Relaxed point defects in MgZnO2 (P3m1)

Each is one defect in a periodic cell, named by the atoms that it adds and removes. Nearby atoms may have rearranged, and its site needn't be the most stable one. Unless it was free, the lattice is the bulk crystal's, which may come from another functional.

Fe in place of one Zn atom (FeMg18O36Zn17, charge +1, atomic moments summing to 4.8 μB), loosely relaxed in HSE06:
72
Lattice="9.7831 0 0 4.8916 8.4724 0 0 0 10.2554" pbc="T T T"
O 4.894 4.709 0.543
O 3.259 1.887 0.552
O 6.534 1.884 0.553
O 9.787 1.885 0.644
O 8.159 4.707 0.554
O 11.416 4.704 0.552
O 6.525 7.537 0.553
O 9.786 7.532 0.555
O 13.051 7.541 0.553
Zn 3.292 1.867 2.524
Zn 6.495 1.867 2.525
Fe 9.788 1.885 2.544
Zn 4.893 4.708 2.521
Zn 8.152 4.741 2.525
Zn 11.416 4.741 2.524
Zn 6.553 7.513 2.524
Zn 9.785 7.532 2.537
Zn 13.017 7.514 2.524
O 9.784 0.082 3.121
O 8.225 2.783 3.122
O 11.348 2.786 3.122
O 3.257 0.004 3.156
O 6.53 0.004 3.157
O 4.894 2.828 3.155
O 3.266 5.648 3.155
O 6.521 5.648 3.156
O 9.785 5.642 3.156
Mg 6.523 0.001 5.139
Mg 1.643 2.832 5.149
Mg 4.895 2.829 5.139
Mg 8.147 2.831 5.148
Mg 3.267 5.649 5.14
Mg 6.523 5.649 5.14
Mg 9.785 5.655 5.138
Mg 4.894 8.465 5.146
Mg 8.16 8.471 5.138
O 9.788 1.886 5.632
O 3.262 1.887 5.663
O 6.529 1.888 5.666
O 4.896 4.71 5.675
O 8.156 4.705 5.664
O 11.417 4.707 5.664
O 6.522 7.536 5.663
O 9.788 7.534 5.675
O 13.052 7.536 5.665
Zn 9.784 1.883 7.628
Zn 3.264 1.88 7.654
Zn 6.521 1.882 7.656
Zn 4.892 4.707 7.659
Zn 8.154 4.709 7.655
Zn 11.414 4.71 7.655
Zn 6.525 7.531 7.654
Zn 9.784 7.531 7.66
Zn 13.044 7.531 7.655
O 3.26 0.002 8.274
O 6.527 0.002 8.273
O 9.785 0.014 8.274
O 4.893 2.822 8.274
O 8.166 2.819 8.274
O 11.405 2.819 8.272
O 9.785 5.646 8.274
O 6.526 5.651 8.273
O 13.044 5.65 8.274
Mg 3.269 0 10.246
Mg 1.652 2.837 10.236
Mg 4.897 2.825 10.247
Mg 8.138 2.839 10.238
Mg 6.523 5.648 10.245
Mg 3.264 5.653 10.247
Mg 9.788 5.654 10.246
Mg 4.897 8.452 10.238
Mg 11.411 8.471 10.245

Fe in place of one Zn atom (FeMg18O36Zn17, atomic moments summing to 1.9 μB), relaxed in HSE06:
72
Lattice="9.7831 0 0 4.8916 8.4724 0 0 0 10.2554" pbc="T T T"
Mg 11.408 2.821 0
O 3.261 1.885 0.545
O 6.523 1.888 0.543
O 9.778 1.882 0.548
O 4.896 4.709 0.547
O 8.157 4.714 0.54
O 11.416 4.707 0.545
O 6.531 7.534 0.541
O 9.793 7.537 0.546
O 13.05 7.53 0.543
Zn 3.253 1.884 2.532
Zn 6.516 1.89 2.526
Zn 4.893 4.707 2.532
Zn 8.156 4.726 2.524
Zn 11.411 4.698 2.532
Zn 6.541 7.523 2.525
Zn 9.797 7.537 2.532
Zn 13.05 7.521 2.527
Fe 9.745 1.861 2.567
O 3.271 0.001 3.147
O 6.538 0.008 3.147
O 4.888 2.824 3.146
O 8.137 2.852 3.149
O 3.259 5.644 3.147
O 9.788 5.655 3.148
O 1.63 2.823 3.151
O 6.523 5.648 3.15
O 4.91 8.444 3.151
Mg 3.268 0.004 5.124
Mg 6.532 0.005 5.124
Mg 1.634 2.826 5.123
Mg 4.892 2.826 5.122
Mg 8.15 2.837 5.128
Mg 3.263 5.648 5.123
Mg 6.526 5.651 5.126
Mg 9.79 5.653 5.125
Mg 4.902 8.465 5.129
O 3.264 1.886 5.676
O 6.525 1.888 5.673
O 9.782 1.883 5.66
O 4.895 4.71 5.672
O 8.16 4.717 5.676
O 11.418 4.707 5.675
O 6.534 7.533 5.678
O 9.793 7.538 5.671
O 13.052 7.531 5.674
Zn 3.259 1.883 7.662
Zn 6.522 1.885 7.66
Zn 9.78 1.881 7.654
Zn 4.891 4.707 7.658
Zn 8.156 4.71 7.662
Zn 11.414 4.705 7.661
Zn 6.527 7.532 7.663
Zn 9.789 7.534 7.657
Zn 13.047 7.529 7.66
O 0.004 0.001 8.272
O 3.268 0.001 8.275
O 6.528 0.003 8.274
O 4.892 2.826 8.274
O 8.154 2.827 8.272
O 11.41 2.822 8.274
O 3.262 5.648 8.274
O 6.523 5.649 8.272
O 9.787 5.653 8.275
Mg 6.523 5.65 10.247
Mg 0.005 0.003 10.252
Mg 3.269 0.003 10.251
Mg 6.53 0.004 10.25
Mg 4.889 2.827 10.25
Mg 8.156 2.827 10.252
Mg 3.264 5.646 10.251
Mg 9.789 5.653 10.251

Fe in place of one Zn atom (FeMg18O36Zn17, charge +2, atomic moments summing to 3.8 μB), relaxed in HSE06:
72
Lattice="9.7831 0 0 4.8916 8.4724 0 0 0 10.2554" pbc="T T T"
Mg 3.27 0 0.012
Mg 6.521 0.001 0.01
Mg 1.65 2.836 0
Mg 4.896 2.826 0.01
Mg 8.141 2.836 0.002
Mg 3.265 5.652 0.011
Mg 6.525 5.651 0.012
Mg 9.787 5.655 0.013
Mg 4.895 8.457 0.004
O 3.26 1.886 0.548
O 6.533 1.886 0.548
O 4.896 4.71 0.538
O 8.159 4.706 0.548
O 11.416 4.706 0.547
O 6.524 7.539 0.548
O 9.788 7.534 0.549
O 13.051 7.54 0.548
O 9.788 1.887 0.642
Zn 3.293 1.867 2.524
Zn 6.494 1.866 2.524
Zn 4.893 4.708 2.521
Zn 8.152 4.741 2.524
Zn 11.417 4.742 2.524
Zn 6.552 7.514 2.524
Zn 9.785 7.531 2.536
Zn 13.016 7.515 2.524
Fe 9.788 1.886 2.551
O 3.258 0.004 3.149
O 9.785 0.077 3.114
O 4.895 2.829 3.148
O 8.219 2.786 3.115
O 11.355 2.789 3.116
O 3.266 5.649 3.148
O 6.521 5.648 3.149
O 9.785 5.643 3.148
O 6.528 0.004 3.15
Mg 3.267 0 5.125
Mg 6.523 0 5.127
Mg 1.641 2.83 5.136
Mg 4.895 2.828 5.127
Mg 8.149 2.829 5.133
Mg 3.266 5.65 5.127
Mg 6.523 5.648 5.128
Mg 9.786 5.653 5.125
Mg 4.895 8.468 5.132
O 3.262 1.887 5.676
O 6.53 1.888 5.676
O 9.787 1.886 5.65
O 4.895 4.709 5.687
O 8.156 4.704 5.676
O 11.418 4.706 5.676
O 6.521 7.535 5.676
O 9.787 7.533 5.686
O 13.053 7.536 5.676
Zn 3.26 1.88 7.647
Zn 6.52 1.881 7.648
Zn 9.783 1.882 7.624
Zn 8.152 4.703 7.646
Zn 11.412 4.705 7.647
Zn 6.52 7.531 7.647
Zn 13.043 7.53 7.648
Zn 4.888 4.703 7.652
Zn 9.781 7.529 7.651
O 3.262 0.002 8.272
O 6.526 0.002 8.27
O 9.787 0.014 8.274
O 4.895 2.824 8.272
O 8.166 2.821 8.273
O 11.408 2.821 8.272
O 9.786 5.648 8.272
O 6.528 5.652 8.27
O 13.045 5.652 8.272

Fe in place of one Zn atom (FeMg18O36Zn17, charge +4, atomic moments summing to 3.8 μB), relaxed in HSE06:
72
Lattice="9.7831 0 0 4.8916 8.4724 0 0 0 10.2554" pbc="T T T"
Mg 3.258 0.006 0.011
Mg 6.514 0.007 0.01
Mg 1.644 2.842 0.004
Mg 4.889 2.83 0.01
Mg 8.138 2.836 0.007
Mg 6.521 5.658 0.006
Mg 9.778 5.659 0.007
Mg 13.04 5.66 0.009
Mg 14.67 8.467 0.006
O 4.89 4.715 0.549
O 3.255 1.89 0.555
O 6.524 1.89 0.553
O 8.151 4.709 0.555
O 11.409 4.714 0.553
O 6.515 7.542 0.557
O 9.778 7.537 0.553
O 13.041 7.544 0.553
O 9.787 1.893 0.659
Zn 3.281 1.872 2.513
Zn 6.501 1.867 2.517
Zn 4.879 4.699 2.508
Zn 8.149 4.717 2.513
Zn 11.414 4.728 2.512
Zn 6.529 7.524 2.514
Zn 9.778 7.528 2.521
Zn 13.021 7.523 2.516
Fe 9.794 1.888 2.551
O 9.78 0.075 3.111
O 4.897 2.83 3.142
O 8.217 2.784 3.111
O 11.359 2.794 3.109
O 6.523 5.649 3.142
O 9.782 5.648 3.143
O 3.268 5.652 3.14
O 8.151 8.471 3.144
O 11.408 8.469 3.144
Mg 1.646 2.824 5.142
Mg 4.903 2.822 5.145
Mg 8.157 2.823 5.143
Mg 3.272 5.648 5.145
Mg 9.794 5.645 5.148
Mg 4.902 8.466 5.144
Mg 8.163 8.47 5.147
Mg 11.421 8.467 5.146
Mg 6.53 5.645 5.153
O 3.27 1.883 5.679
O 6.537 1.88 5.68
O 9.794 1.882 5.651
O 4.902 4.703 5.687
O 8.162 4.699 5.676
O 11.428 4.7 5.677
O 6.529 7.529 5.679
O 9.793 7.526 5.689
O 13.06 7.531 5.68
Zn 3.263 1.881 7.645
Zn 6.527 1.882 7.645
Zn 9.786 1.882 7.618
Zn 4.892 4.707 7.648
Zn 8.156 4.703 7.643
Zn 11.42 4.704 7.642
Zn 6.523 7.533 7.646
Zn 13.051 7.534 7.645
Zn 9.787 7.528 7.651
O 3.267 0.002 8.263
O 6.527 0.002 8.262
O 9.79 0.016 8.27
O 4.897 2.825 8.262
O 8.166 2.821 8.268
O 11.41 2.822 8.267
O 9.788 5.647 8.259
O 3.265 5.654 8.263
O 6.529 5.651 8.259

Fe in place of one Zn atom (FeMg18O36Zn17, charge -2, atomic moments summing to 3.8 μB), loosely relaxed in HSE06:
72
Lattice="9.7831 0 0 4.8916 8.4724 0 0 0 10.2554" pbc="T T T"
Mg 8.166 2.816 -0.001
O 3.263 1.883 0.544
O 6.529 1.884 0.544
O 9.794 1.86 0.524
O 4.894 4.706 0.541
O 8.158 4.703 0.54
O 11.414 4.706 0.536
O 6.529 7.523 0.536
O 9.785 7.535 0.541
O 13.044 7.525 0.533
Zn 3.262 1.894 2.536
Zn 6.529 1.894 2.538
Zn 4.894 4.709 2.533
Zn 8.155 4.722 2.533
Zn 11.417 4.733 2.528
Zn 6.536 7.52 2.527
Zn 9.783 7.546 2.534
Zn 13.028 7.518 2.523
Fe 9.798 1.87 2.567
O 4.886 8.433 3.138
O 3.259 0.012 3.152
O 6.527 0.01 3.151
O 4.896 2.828 3.152
O 8.142 2.855 3.174
O 11.433 2.867 3.165
O 3.269 5.649 3.156
O 6.523 5.649 3.155
O 9.785 5.664 3.152
Mg 3.261 0.005 5.125
Mg 6.523 0.005 5.123
Mg 1.639 2.837 5.134
Mg 4.894 2.827 5.124
Mg 8.149 2.834 5.139
Mg 6.524 5.649 5.126
Mg 3.262 5.65 5.126
Mg 9.784 5.656 5.124
Mg 4.893 8.466 5.117
O 3.264 1.887 5.67
O 6.522 1.885 5.672
O 9.787 1.881 5.65
O 4.893 4.709 5.668
O 8.156 4.715 5.675
O 11.413 4.717 5.674
O 6.524 7.532 5.664
O 9.784 7.538 5.667
O 13.044 7.534 5.664
Zn 3.264 1.883 7.663
Zn 6.526 1.883 7.666
Zn 9.787 1.877 7.653
Zn 4.894 4.704 7.661
Zn 8.156 4.705 7.668
Zn 11.413 4.708 7.666
Zn 6.525 7.527 7.658
Zn 9.785 7.533 7.661
Zn 13.045 7.53 7.657
O 3.262 0 8.277
O 6.526 0 8.278
O 1.632 2.823 8.274
O 4.895 2.823 8.282
O 8.162 2.82 8.279
O 3.265 5.648 8.274
O 6.524 5.646 8.277
O 9.785 5.652 8.281
O 4.895 8.468 8.269
Mg 3.263 0.001 10.247
Mg 6.524 0.002 10.249
Mg 1.632 2.821 10.247
Mg 3.263 5.644 10.243
Mg 6.527 5.642 10.247
Mg 9.784 5.652 10.25
Mg 4.896 8.457 10.238
Mg 4.896 2.823 10.253
